Relaxed structures from a DFT study of P on Si's site at the Si core of the basal 90° Shockley partial in SiC (P63mc)

They can include metastable forms and reference structures, such as a clean host or a free molecule. Learned potentials proposed many of the starting structures, and made any amorphous part.

The defect in the dipole's cell (C448PSi447, charge +2, net moment 1 μB), relaxed in r2SCAN:
896
Lattice="19.5527 -20.1928 -1.5565 17.7566 20.1928 1.5522 0 0 12.3107" pbc="T T T"
Si 8.974 -2.385 -0.185
C 8.89 -5.504 -0.063
C 17.575 -17.965 -0.014
Si 19.371 -17.341 -0.009
C 19.453 -15.449 -0.011
Si 15.941 -14.792 -0.012
Si 21.244 -14.824 -0.011
C 15.969 -12.904 -0.012
C 21.283 -12.921 -0.013
Si 14.207 -12.272 -0.012
Si 19.513 -12.287 -0.012
Si 24.853 -12.313 -0.02
C 14.204 -10.401 -0.013
C 19.521 -10.395 -0.011
C 24.865 -10.399 -0.014
Si 12.43 -9.787 -0.014
Si 17.743 -9.765 -0.011
Si 23.084 -9.759 -0.012
Si 28.433 -9.766 -0.016
C 12.412 -7.916 -0.019
C 17.721 -7.872 -0.01
C 23.076 -7.844 -0.009
C 28.442 -7.833 -0.009
Si 8.883 -7.351 -0.036
Si 14.171 -7.281 -0.012
Si 19.489 -7.242 -0.009
Si 24.857 -7.206 -0.008
Si 30.235 -7.211 -0.017
C 14.131 -5.405 -0.009
C 19.437 -5.35 -0.007
C 24.83 -5.287 -0.001
C 30.259 -5.289 -0.02
Si 10.644 -4.886 -0.019
Si 5.408 -4.811 -0.022
Si 15.874 -4.748 -0.006
Si 21.199 -4.71 -0.007
Si 32.082 -4.693 -0.012
Si 26.62 -4.633 0.033
C 10.654 -3.055 -0.009
C 5.489 -2.926 -0.019
C 15.776 -2.856 0.002
C 21.088 -2.811 -0.008
C 32.159 -2.784 -0.017
Si 13.988 -2.254 0.004
Si 3.789 -2.238 0.01
Si 19.263 -2.2 -0.004
Si 24.659 -2.136 0.024
Si 30.377 -2.115 -0.028
C 13.788 -0.366 0.028
C 19.06 -0.313 -0.001
C 36.002 -0.303 -0.008
C 24.256 -0.226 0.001
C 26.567 -2.688 0.094
C 4.053 -0.346 0.071
Si 5.932 0.243 0.123
Si 11.991 0.229 0.071
Si 27.198 0.538 0.362
Si 9.406 0.204 1.201
C 8.072 -3.027 1.362
P 25.092 0.54 1.396
C 8.968 2.095 1.413
C 20.228 -17.98 1.533
C 22.118 -15.466 1.529
C 16.804 -15.432 1.526
Si 23.92 -14.852 1.522
Si 18.585 -14.807 1.527
C 13.325 -12.881 1.527
C 18.622 -12.911 1.527
C 23.953 -12.939 1.521
Si 16.857 -12.279 1.526
Si 22.178 -12.297 1.525
C 11.548 -10.41 1.525
C 16.86 -10.397 1.527
C 22.191 -10.394 1.527
C 27.54 -10.41 1.523
Si 9.773 -9.804 1.523
Si 15.085 -9.774 1.526
Si 20.408 -9.763 1.528
Si 25.76 -9.76 1.525
C 9.765 -7.942 1.511
C 15.063 -7.892 1.525
C 20.392 -7.861 1.53
C 25.762 -7.833 1.53
Si 11.529 -7.323 1.525
Si 16.824 -7.256 1.529
Si 22.166 -7.23 1.53
Si 27.55 -7.198 1.535
C 6.256 -5.456 1.515
C 11.509 -5.463 1.529
C 16.774 -5.37 1.532
C 22.12 -5.329 1.533
C 27.558 -5.272 1.547
Si 8.029 -4.876 1.457
Si 13.242 -4.786 1.53
Si 18.526 -4.727 1.533
Si 23.891 -4.686 1.534
Si 29.386 -4.664 1.533
C 2.886 -2.871 1.541
C 13.169 -2.896 1.542
C 18.416 -2.832 1.537
C 23.779 -2.782 1.536
C 29.453 -2.76 1.533
Si 6.372 -2.358 1.526
Si 11.396 -2.31 1.526
Si 16.609 -2.217 1.543
Si 21.934 -2.182 1.535
Si 33.117 -2.177 1.526
C 21.693 -0.294 1.533
C 33.352 -0.282 1.5
Si 19.885 0.331 1.543
Si 35.161 0.338 1.524
Si 29.927 0.397 1.52
C 19.725 2.221 1.542
C 24.917 2.331 1.542
Si 5.182 2.796 1.544
Si 10.752 2.757 1.515
Si 16.152 2.823 1.546
Si 21.458 2.876 1.54
Si 31.862 2.898 1.542
C 5.248 4.697 1.535
C 10.688 4.66 1.531
C 16.069 4.712 1.543
C 21.396 4.752 1.544
C 31.918 4.779 1.542
Si 7.056 5.306 1.508
Si 12.469 5.315 1.539
Si 17.835 5.358 1.543
Si 23.142 5.408 1.549
Si 28.427 5.461 1.547
C 7.077 7.229 1.527
C 12.444 7.226 1.541
C 17.799 7.251 1.543
C 23.12 7.28 1.546
C 28.423 7.32 1.542
Si 10.654 7.852 1.538
Si 16.012 7.871 1.543
Si 21.34 7.891 1.544
Si 26.651 7.921 1.546
C 10.658 9.772 1.542
C 16.007 9.765 1.544
C 21.329 9.765 1.542
C 26.643 9.776 1.537
Si 14.229 10.401 1.544
Si 19.557 10.398 1.543
Si 24.867 10.386 1.539
C 14.251 12.309 1.546
C 19.572 12.287 1.544
C 24.866 12.251 1.534
Si 16.04 12.929 1.546
Si 21.347 12.9 1.542
C 16.094 14.825 1.549
C 21.389 14.781 1.543
Si 17.892 15.45 1.549
Si 27.666 -2.111 1.606
C 11.157 -0.421 1.593
C 1.34 -0.317 1.55
C 16.398 -0.331 1.561
Si 3.151 0.303 1.567
Si 14.57 0.286 1.584
C 3.351 2.194 1.551
C 14.384 2.178 1.551
C 30.079 2.287 1.557
Si 26.677 2.999 1.607
C 26.659 4.839 1.571
C 18.001 17.347 1.555
Si 16.254 17.994 1.551
C 28.133 -0.24 1.732
C 6.745 -0.522 1.758
C 8.277 -0.527 2.471
Si 8.808 -2.357 2.905
C 24.441 -0.217 2.947
Si 8.882 -7.338 3.045
C 8.878 -5.479 3.02
Si 10.618 -4.83 3.049
Si 24.7 -2.139 3.032
C 30.806 -0.251 3.013
Si 22.539 0.373 3.039
Si 7.942 2.718 2.971
C 7.954 4.642 3.026
C 17.57 -17.964 3.065
Si 19.367 -17.34 3.069
C 19.45 -15.447 3.067
Si 15.952 -14.778 3.066
Si 21.241 -14.822 3.066
C 15.976 -12.896 3.067
C 21.281 -12.92 3.064
Si 14.21 -12.272 3.067
Si 19.511 -12.287 3.066
Si 24.855 -12.315 3.058
C 14.206 -10.403 3.066
C 19.52 -10.395 3.067
C 24.866 -10.4 3.064
Si 12.432 -9.792 3.064
Si 17.742 -9.766 3.067
Si 23.084 -9.76 3.066
Si 28.433 -9.766 3.065
C 12.418 -7.926 3.059
C 17.72 -7.873 3.068
C 23.077 -7.845 3.068
C 28.442 -7.833 3.074
Si 14.173 -7.282 3.063
Si 19.488 -7.243 3.069
Si 24.858 -7.207 3.069
Si 30.236 -7.212 3.076
C 14.134 -5.406 3.064
C 19.436 -5.351 3.072
C 24.833 -5.289 3.069
C 30.262 -5.29 3.084
Si 5.409 -4.817 3.065
Si 15.873 -4.746 3.071
Si 21.198 -4.712 3.072
Si 32.089 -4.701 3.074
Si 26.624 -4.637 3.075
C 5.495 -2.94 3.073
C 10.575 -2.936 3.056
C 15.773 -2.853 3.079
C 21.085 -2.814 3.074
C 32.178 -2.802 3.078
C 26.577 -2.695 3.074
Si 3.784 -2.248 3.08
Si 13.979 -2.247 3.086
Si 19.262 -2.202 3.077
Si 30.413 -2.12 3.07
C 13.703 -0.366 3.141
C 3.97 -0.35 3.11
C 19.057 -0.315 3.079
C 35.995 -0.302 3.075
Si 5.765 0.24 3.146
Si 0.503 0.322 3.093
Si 17.247 0.313 3.09
Si 32.562 0.363 3.051
C 6.067 2.131 3.067
C 11.664 2.12 3.087
C 17.073 2.205 3.083
C 22.353 2.249 3.078
C 32.706 2.255 3.075
C 27.529 2.376 3.146
Si 2.487 2.831 3.092
Si 13.453 2.783 3.09
Si 18.822 2.847 3.08
Si 24.062 2.926 3.105
Si 34.487 2.873 3.075
Si 29.285 3.007 3.09
C 13.378 4.681 3.081
C 18.742 4.731 3.081
C 24.036 4.788 3.09
C 29.299 4.852 3.081
Si 9.758 5.278 3.065
Si 15.156 5.336 3.082
Si 20.496 5.379 3.083
Si 31.073 5.442 3.08
Si 25.782 5.451 3.105
C 9.758 7.208 3.075
C 15.123 7.239 3.082
C 20.464 7.263 3.082
C 25.77 7.309 3.089
Si 7.978 7.86 3.069
Si 13.333 7.86 3.082
Si 18.681 7.881 3.082
Si 23.994 7.908 3.084
Si 29.312 7.924 3.081
C 13.332 9.767 3.083
C 18.672 9.765 3.082
C 23.983 9.769 3.079
Si 11.553 10.416 3.081
Si 16.898 10.4 3.082
Si 22.21 10.393 3.08
C 11.568 12.343 3.085
C 16.918 12.298 3.084
C 22.217 12.27 3.08
Si 13.367 12.948 3.084
Si 18.7 12.919 3.084
Si 23.99 12.87 3.073
C 18.752 14.808 3.086
C 13.41 14.851 3.085
Si 20.539 15.428 3.084
Si 15.223 15.466 3.087
C 15.324 17.366 3.088
Si 18.91 17.979 3.094
Si 11.82 0.22 3.188
Si 27.881 0.57 3.432
Si 8.339 0.213 4.293
C 8.057 -3.006 4.496
Si 29.981 0.545 4.476
C 8.796 2.081 4.503
C 20.227 -17.978 4.607
Si 22.037 -17.359 4.61
C 22.117 -15.464 4.603
C 16.802 -15.433 4.605
Si 23.919 -14.85 4.597
Si 18.585 -14.808 4.607
C 13.322 -12.887 4.606
C 18.622 -12.912 4.606
C 23.952 -12.938 4.597
Si 16.858 -12.278 4.606
Si 22.178 -12.296 4.602
C 11.549 -10.409 4.603
C 16.859 -10.396 4.607
C 22.191 -10.394 4.605
C 27.539 -10.411 4.6
Si 9.773 -9.805 4.598
Si 15.085 -9.772 4.605
Si 20.409 -9.761 4.606
Si 25.76 -9.759 4.603
C 9.765 -7.944 4.583
C 15.062 -7.89 4.604
C 20.394 -7.858 4.607
C 25.76 -7.831 4.608
Si 11.528 -7.32 4.589
Si 16.824 -7.256 4.607
Si 22.17 -7.225 4.608
Si 27.545 -7.189 4.613
C 6.257 -5.462 4.597
C 11.508 -5.457 4.582
C 16.773 -5.37 4.61
C 22.129 -5.321 4.609
C 27.535 -5.248 4.625
Si 8.021 -4.867 4.556
Si 13.248 -4.797 4.604
Si 18.525 -4.728 4.611
Si 23.906 -4.673 4.605
Si 29.34 -4.616 4.609
C 2.889 -2.865 4.621
C 13.183 -2.917 4.614
C 18.415 -2.833 4.615
C 23.822 -2.751 4.594
C 29.333 -2.632 4.604
Si 11.415 -2.364 4.626
Si 6.376 -2.298 4.609
Si 16.61 -2.218 4.618
Si 21.956 -2.179 4.604
Si 33.126 -2.176 4.609
C 1.356 -0.317 4.641
C 16.41 -0.331 4.626
C 21.73 -0.293 4.584
C 33.35 -0.282 4.606
Si 14.595 0.287 4.641
Si 19.897 0.332 4.607
Si 35.158 0.339 4.617
Si 25.14 0.403 4.58
C 3.365 2.189 4.635
C 14.4 2.18 4.624
C 19.726 2.22 4.618
C 24.965 2.285 4.624
C 30.14 2.391 4.619
Si 10.683 2.684 4.599
Si 5.202 2.782 4.628
Si 16.16 2.826 4.622
Si 21.458 2.872 4.619
Si 31.897 2.942 4.615
C 10.655 4.619 4.61
C 5.255 4.687 4.615
C 16.073 4.714 4.62
C 21.397 4.75 4.62
C 26.664 4.837 4.646
C 31.939 4.81 4.617
Si 7.063 5.293 4.588
Si 12.452 5.295 4.616
Si 17.838 5.359 4.62
Si 23.141 5.415 4.624
Si 28.429 5.457 4.628
C 7.08 7.221 4.604
C 12.436 7.215 4.618
C 17.8 7.252 4.62
C 23.118 7.284 4.621
C 28.426 7.318 4.622
Si 10.652 7.852 4.615
Si 16.013 7.871 4.62
Si 21.339 7.892 4.621
Si 26.652 7.92 4.625
C 10.658 9.772 4.619
C 16.007 9.766 4.621
C 21.329 9.766 4.619
C 26.643 9.775 4.615
Si 14.23 10.404 4.621
Si 19.556 10.398 4.621
Si 24.868 10.388 4.616
C 14.25 12.312 4.623
C 19.571 12.286 4.622
C 24.867 12.255 4.611
Si 16.041 12.93 4.623
Si 21.346 12.899 4.62
C 16.094 14.826 4.625
C 21.388 14.779 4.621
Si 17.892 15.451 4.626
C 18 17.35 4.632
Si 16.252 17.994 4.63
Si 27.393 -2.087 4.666
C 6.593 -0.403 4.688
Si 3.179 0.298 4.667
Si 26.672 2.989 4.665
C 11.026 -0.534 4.836
C 26.894 -0.242 4.771
C 9.484 -0.554 5.513
Si 8.974 -2.385 5.97
C 17.574 -17.964 6.141
Si 19.371 -17.341 6.146
C 19.453 -15.448 6.145
Si 15.941 -14.791 6.144
Si 21.244 -14.824 6.144
C 15.969 -12.903 6.144
C 21.282 -12.921 6.142
Si 14.207 -12.27 6.143
Si 19.512 -12.287 6.144
Si 24.853 -12.312 6.136
C 14.204 -10.4 6.143
C 19.521 -10.394 6.144
C 24.865 -10.398 6.142
Si 12.43 -9.787 6.141
Si 17.743 -9.764 6.145
Si 23.084 -9.758 6.144
Si 28.433 -9.766 6.14
C 12.412 -7.915 6.136
C 17.721 -7.871 6.145
C 23.076 -7.844 6.147
C 28.441 -7.832 6.147
Si 8.883 -7.351 6.12
Si 14.171 -7.281 6.143
Si 19.49 -7.242 6.147
Si 24.857 -7.205 6.147
Si 30.234 -7.211 6.14
C 8.89 -5.504 6.092
C 14.131 -5.405 6.147
C 19.439 -5.349 6.148
C 30.258 -5.287 6.136
Si 10.644 -4.886 6.136
Si 5.408 -4.811 6.134
Si 15.874 -4.748 6.15
Si 21.202 -4.709 6.147
Si 32.081 -4.692 6.144
C 10.653 -3.056 6.146
C 5.489 -2.926 6.136
C 21.094 -2.809 6.144
C 32.155 -2.782 6.139
Si 30.372 -2.113 6.127
C 24.29 -0.259 6.104
C 36.004 -0.303 6.15
C 30.624 -0.216 6.082
Si 22.503 0.365 6.14
Si 32.5 0.376 6.126
C 11.69 2.121 6.142
Si 7.953 2.722 6.09
Si 24.07 2.938 6.148
C 7.958 4.645 6.126
Si 9.759 5.281 6.144
Si 7.978 7.86 6.147
C 24.829 -5.284 6.151
Si 26.62 -4.634 6.184
C 15.776 -2.857 6.157
C 26.567 -2.691 6.24
Si 13.988 -2.254 6.159
Si 3.789 -2.238 6.166
Si 19.267 -2.2 6.151
Si 24.663 -2.137 6.168
C 13.788 -0.366 6.184
C 4.053 -0.346 6.226
C 19.068 -0.313 6.153
Si 11.991 0.229 6.227
Si 0.498 0.323 6.167
Si 17.243 0.312 6.166
C 6.098 2.14 6.184
C 17.072 2.204 6.163
C 22.356 2.249 6.154
C 32.694 2.259 6.154
C 27.517 2.357 6.216
Si 13.465 2.795 6.153
Si 18.823 2.844 6.16
Si 34.484 2.871 6.157
Si 29.281 2.963 6.17
C 13.383 4.688 6.156
C 18.743 4.729 6.159
C 24.035 4.798 6.159
C 29.293 4.824 6.166
Si 15.159 5.339 6.157
Si 20.498 5.377 6.16
Si 25.785 5.45 6.179
Si 31.068 5.433 6.158
C 9.759 7.21 6.152
C 15.124 7.24 6.158
C 20.465 7.262 6.16
C 25.771 7.309 6.166
Si 13.334 7.859 6.156
Si 18.682 7.88 6.16
Si 23.994 7.906 6.161
Si 29.312 7.926 6.159
C 13.334 9.765 6.158
C 18.673 9.765 6.16
C 23.984 9.769 6.156
Si 11.555 10.412 6.159
Si 16.898 10.4 6.16
Si 22.21 10.392 6.158
C 11.574 12.332 6.164
C 16.918 12.298 6.162
C 22.217 12.269 6.157
Si 13.37 12.946 6.164
Si 18.7 12.919 6.161
Si 23.991 12.868 6.152
C 13.415 14.849 6.168
C 18.752 14.809 6.164
Si 20.539 15.431 6.163
Si 15.225 15.465 6.166
C 15.33 17.365 6.169
Si 18.912 17.98 6.175
Si 5.932 0.243 6.278
Si 27.231 0.554 6.454
Si 9.406 0.204 7.357
C 8.072 -3.027 7.518
Si 8.029 -4.876 7.612
Si 25.039 0.539 7.604
C 8.968 2.095 7.568
C 20.228 -17.98 7.688
C 22.118 -15.466 7.684
C 16.803 -15.432 7.682
Si 23.92 -14.852 7.677
Si 18.585 -14.807 7.682
C 13.325 -12.881 7.683
C 18.622 -12.911 7.682
C 23.953 -12.939 7.677
Si 16.857 -12.279 7.682
Si 22.178 -12.296 7.681
C 11.549 -10.41 7.681
C 16.86 -10.397 7.682
C 22.191 -10.394 7.683
C 27.539 -10.409 7.678
Si 9.773 -9.804 7.678
Si 15.085 -9.774 7.682
Si 20.408 -9.763 7.684
Si 25.76 -9.758 7.681
C 9.764 -7.942 7.666
C 15.063 -7.892 7.681
C 20.392 -7.861 7.685
C 25.761 -7.831 7.686
Si 11.529 -7.323 7.681
Si 16.824 -7.256 7.684
Si 22.167 -7.229 7.686
Si 27.549 -7.196 7.691
C 6.256 -5.456 7.671
C 11.509 -5.463 7.684
C 16.774 -5.37 7.687
C 22.121 -5.329 7.688
C 27.554 -5.269 7.703
Si 13.241 -4.786 7.685
Si 18.527 -4.727 7.688
Si 23.892 -4.683 7.689
Si 29.381 -4.661 7.689
C 2.887 -2.871 7.697
C 13.169 -2.896 7.697
C 18.418 -2.832 7.69
C 23.784 -2.779 7.69
C 29.442 -2.752 7.689
Si 6.372 -2.358 7.681
Si 11.396 -2.31 7.681
Si 16.61 -2.217 7.697
Si 21.942 -2.18 7.689
Si 33.114 -2.175 7.682
C 11.157 -0.421 7.748
C 1.341 -0.317 7.706
C 16.399 -0.331 7.714
C 21.71 -0.293 7.686
C 33.349 -0.28 7.657
Si 3.152 0.303 7.723
Si 14.571 0.285 7.739
Si 19.895 0.331 7.695
Si 35.161 0.338 7.68
Si 29.923 0.417 7.67
C 3.351 2.194 7.706
C 14.385 2.178 7.706
C 19.73 2.221 7.697
C 30.077 2.296 7.711
C 24.928 2.372 7.707
Si 5.182 2.796 7.699
Si 10.752 2.757 7.67
Si 16.153 2.823 7.701
Si 21.465 2.873 7.696
Si 31.863 2.902 7.698
C 5.248 4.697 7.691
C 10.688 4.66 7.686
C 16.069 4.712 7.698
C 21.399 4.75 7.699
C 26.668 4.842 7.725
C 31.919 4.782 7.697
Si 7.056 5.306 7.664
Si 12.469 5.315 7.695
Si 17.836 5.358 7.698
Si 23.145 5.409 7.704
Si 28.43 5.465 7.702
C 7.077 7.229 7.682
C 12.444 7.227 7.696
C 17.799 7.251 7.698
C 23.12 7.281 7.701
C 28.426 7.323 7.697
Si 10.654 7.852 7.693
Si 16.012 7.871 7.698
Si 21.341 7.891 7.699
Si 26.652 7.921 7.702
C 10.658 9.772 7.697
C 16.007 9.765 7.699
C 21.329 9.765 7.697
C 26.644 9.777 7.693
Si 14.229 10.401 7.699
Si 19.557 10.398 7.698
Si 24.867 10.386 7.694
C 14.251 12.309 7.702
C 19.572 12.287 7.699
C 24.866 12.25 7.69
Si 16.041 12.929 7.702
Si 21.347 12.9 7.697
C 16.094 14.825 7.704
C 21.389 14.781 7.698
Si 17.892 15.45 7.704
C 18.001 17.347 7.71
Si 16.255 17.994 7.707
Si 27.645 -2.115 7.757
Si 26.676 2.998 7.76
C 6.745 -0.522 7.913
C 28.091 -0.238 7.88
C 8.277 -0.527 8.627
Si 8.808 -2.357 9.061
Si 7.942 2.718 9.127
C 17.569 -17.964 9.22
Si 19.367 -17.34 9.224
C 19.45 -15.448 9.222
Si 15.951 -14.779 9.222
Si 21.241 -14.822 9.221
C 15.975 -12.897 9.222
C 21.281 -12.92 9.22
Si 14.209 -12.274 9.223
Si 19.511 -12.287 9.222
Si 24.855 -12.314 9.213
C 14.206 -10.404 9.222
C 19.52 -10.395 9.223
C 24.866 -10.399 9.219
Si 12.432 -9.792 9.219
Si 17.742 -9.766 9.222
Si 23.084 -9.759 9.221
Si 28.433 -9.765 9.22
C 12.418 -7.926 9.215
C 17.72 -7.873 9.223
C 23.076 -7.844 9.224
C 28.441 -7.832 9.23
Si 8.882 -7.338 9.2
Si 14.173 -7.282 9.219
Si 19.489 -7.243 9.224
Si 24.857 -7.205 9.225
Si 30.235 -7.21 9.231
C 8.878 -5.479 9.175
C 14.134 -5.406 9.22
C 19.437 -5.35 9.227
C 24.83 -5.286 9.228
C 30.259 -5.287 9.239
Si 5.409 -4.817 9.22
Si 10.618 -4.83 9.205
Si 15.874 -4.746 9.226
Si 21.199 -4.711 9.226
Si 32.087 -4.699 9.23
Si 26.621 -4.633 9.233
C 5.495 -2.94 9.228
C 10.575 -2.936 9.212
C 15.773 -2.853 9.233
C 21.088 -2.813 9.228
C 32.173 -2.799 9.233
C 26.57 -2.69 9.237
Si 3.784 -2.248 9.236
Si 13.979 -2.247 9.241
Si 19.264 -2.201 9.231
Si 24.686 -2.137 9.205
Si 30.405 -2.12 9.224
C 19.059 -0.315 9.23
C 35.995 -0.302 9.23
C 24.411 -0.246 9.175
C 30.788 -0.249 9.162
Si 0.503 0.322 9.248
Si 17.249 0.312 9.242
Si 22.539 0.367 9.212
Si 32.556 0.367 9.202
C 6.068 2.131 9.223
C 11.664 2.12 9.242
C 17.074 2.204 9.238
C 22.358 2.248 9.236
C 32.702 2.257 9.231
Si 2.487 2.831 9.248
Si 13.453 2.783 9.245
Si 18.823 2.846 9.234
Si 34.486 2.874 9.231
C 7.954 4.642 9.181
C 13.378 4.681 9.236
C 18.743 4.73 9.236
C 29.299 4.852 9.237
Si 9.758 5.278 9.22
Si 15.156 5.336 9.237
Si 20.498 5.378 9.237
Si 31.073 5.442 9.237
C 9.758 7.208 9.23
C 15.123 7.239 9.237
C 20.465 7.263 9.237
C 25.771 7.309 9.244
Si 7.978 7.86 9.225
Si 13.332 7.86 9.237
Si 18.682 7.881 9.237
Si 23.994 7.907 9.24
Si 29.312 7.924 9.237
C 13.332 9.767 9.238
C 18.673 9.765 9.237
C 23.983 9.769 9.235
Si 11.553 10.416 9.237
Si 16.898 10.4 9.238
Si 22.21 10.393 9.236
C 11.568 12.344 9.241
C 16.918 12.298 9.24
C 22.217 12.27 9.235
Si 13.367 12.949 9.24
Si 18.7 12.919 9.239
Si 23.99 12.87 9.228
C 18.752 14.808 9.242
C 13.409 14.853 9.241
Si 20.539 15.428 9.24
Si 15.222 15.466 9.242
C 15.322 17.367 9.244
Si 18.91 17.979 9.25
C 13.703 -0.366 9.295
C 3.971 -0.35 9.265
Si 5.766 0.24 9.301
Si 11.821 0.22 9.343
C 27.528 2.376 9.307
Si 24.069 2.937 9.258
Si 29.282 3.007 9.25
C 24.034 4.798 9.252
Si 25.784 5.45 9.259
Si 27.869 0.574 9.62
Si 8.339 0.213 10.449
Si 29.974 0.539 10.636
C 9.766 -7.945 10.739
Si 11.528 -7.32 10.744
C 11.508 -5.457 10.737
Si 8.021 -4.867 10.711
C 8.057 -3.006 10.651
C 21.71 -0.294 10.747
C 8.796 2.082 10.658
Si 7.063 5.293 10.743
C 20.227 -17.978 10.762
Si 22.037 -17.359 10.766
C 22.117 -15.464 10.758
C 16.802 -15.434 10.761
Si 23.919 -14.85 10.752
Si 18.585 -14.808 10.762
C 13.32 -12.891 10.762
C 18.622 -12.912 10.761
C 23.952 -12.938 10.752
Si 16.857 -12.279 10.762
Si 22.178 -12.296 10.758
C 11.549 -10.41 10.758
C 16.859 -10.396 10.762
C 22.191 -10.394 10.76
C 27.538 -10.411 10.755
Si 9.773 -9.805 10.753
Si 15.085 -9.772 10.76
Si 20.409 -9.761 10.761
Si 25.76 -9.759 10.759
C 15.062 -7.89 10.759
C 20.394 -7.858 10.763
C 25.76 -7.831 10.764
Si 16.824 -7.256 10.762
Si 22.17 -7.226 10.763
Si 27.544 -7.188 10.769
C 6.257 -5.462 10.752
C 16.773 -5.37 10.765
C 22.128 -5.321 10.766
C 27.533 -5.246 10.782
Si 13.248 -4.797 10.759
Si 18.525 -4.727 10.766
Si 23.904 -4.673 10.768
Si 29.339 -4.615 10.766
C 2.889 -2.865 10.776
C 13.183 -2.917 10.769
C 18.415 -2.833 10.769
C 23.816 -2.752 10.766
C 29.331 -2.631 10.762
Si 11.415 -2.364 10.781
Si 6.376 -2.298 10.764
Si 16.61 -2.217 10.773
Si 21.948 -2.178 10.763
Si 33.125 -2.177 10.763
Si 27.388 -2.083 10.83
C 6.593 -0.403 10.843
C 1.356 -0.317 10.796
C 16.41 -0.331 10.779
C 33.345 -0.282 10.757
Si 3.179 0.298 10.822
Si 14.595 0.288 10.796
Si 19.89 0.331 10.762
Si 35.156 0.339 10.769
Si 25.12 0.404 10.757
C 3.365 2.189 10.79
C 14.4 2.18 10.779
C 19.723 2.22 10.773
C 24.958 2.287 10.785
C 30.135 2.387 10.777
Si 10.683 2.684 10.754
Si 5.202 2.782 10.783
Si 16.16 2.826 10.776
Si 21.455 2.873 10.771
Si 31.893 2.94 10.774
Si 26.666 2.984 10.827
C 10.655 4.619 10.766
C 5.255 4.687 10.771
C 16.073 4.714 10.775
C 21.395 4.751 10.776
C 26.663 4.833 10.803
C 31.937 4.808 10.774
Si 12.452 5.295 10.772
Si 17.838 5.359 10.775
Si 23.139 5.417 10.781
Si 28.428 5.454 10.785
C 7.08 7.222 10.76
C 12.436 7.215 10.773
C 17.8 7.252 10.775
C 23.117 7.286 10.779
C 28.425 7.316 10.778
Si 10.652 7.852 10.77
Si 16.013 7.871 10.775
Si 21.338 7.893 10.776
Si 26.652 7.919 10.78
C 10.658 9.773 10.774
C 16.007 9.766 10.776
C 21.328 9.766 10.775
C 26.643 9.774 10.771
Si 14.23 10.404 10.776
Si 19.556 10.398 10.776
Si 24.868 10.387 10.772
C 14.25 12.312 10.778
C 19.571 12.286 10.777
C 24.867 12.255 10.767
Si 16.041 12.93 10.778
Si 21.346 12.899 10.775
C 16.094 14.826 10.78
C 21.388 14.779 10.776
Si 17.892 15.451 10.781
C 18 17.35 10.787
Si 16.251 17.994 10.785
C 11.027 -0.534 10.991
C 26.881 -0.235 10.972
C 9.484 -0.554 11.668
C 30.634 -0.219 12.235
Si 7.953 2.722 12.246
Si 0.497 0.323 12.322
Si 17.239 0.312 12.322
Si 22.473 0.364 12.298
Si 32.499 0.373 12.28
C 6.098 2.14 12.339
C 11.691 2.121 12.297
C 17.07 2.204 12.318
C 22.344 2.25 12.31
C 32.695 2.257 12.31
Si 13.465 2.795 12.309
Si 18.82 2.844 12.314
Si 24.054 2.938 12.295
Si 29.272 2.949 12.333
Si 34.483 2.87 12.313
C 7.958 4.645 12.281
C 13.383 4.688 12.311
C 18.742 4.729 12.314
C 24.032 4.794 12.319
C 29.287 4.814 12.323
Si 9.759 5.281 12.3
Si 15.159 5.339 12.312
Si 20.496 5.378 12.315
Si 25.782 5.448 12.333
Si 31.064 5.427 12.315
C 9.759 7.21 12.307
C 15.124 7.24 12.313
C 20.464 7.262 12.315
C 25.769 7.308 12.322
Si 7.978 7.86 12.302
Si 13.334 7.859 12.311
Si 18.681 7.881 12.315
Si 23.993 7.907 12.317
Si 29.311 7.924 12.314
C 13.334 9.765 12.313
C 18.672 9.765 12.315
C 23.983 9.769 12.312
Si 11.555 10.412 12.314
Si 16.898 10.4 12.315
Si 22.21 10.392 12.313
C 11.574 12.332 12.318
C 16.918 12.298 12.317
C 22.217 12.27 12.313
Si 13.369 12.946 12.319
Si 18.7 12.919 12.316
Si 23.991 12.868 12.308
C 13.415 14.849 12.322
C 18.752 14.809 12.319
Si 20.539 15.431 12.318
Si 15.225 15.465 12.321
C 15.329 17.365 12.324
Si 18.912 17.98 12.33
C 27.5 2.341 12.385
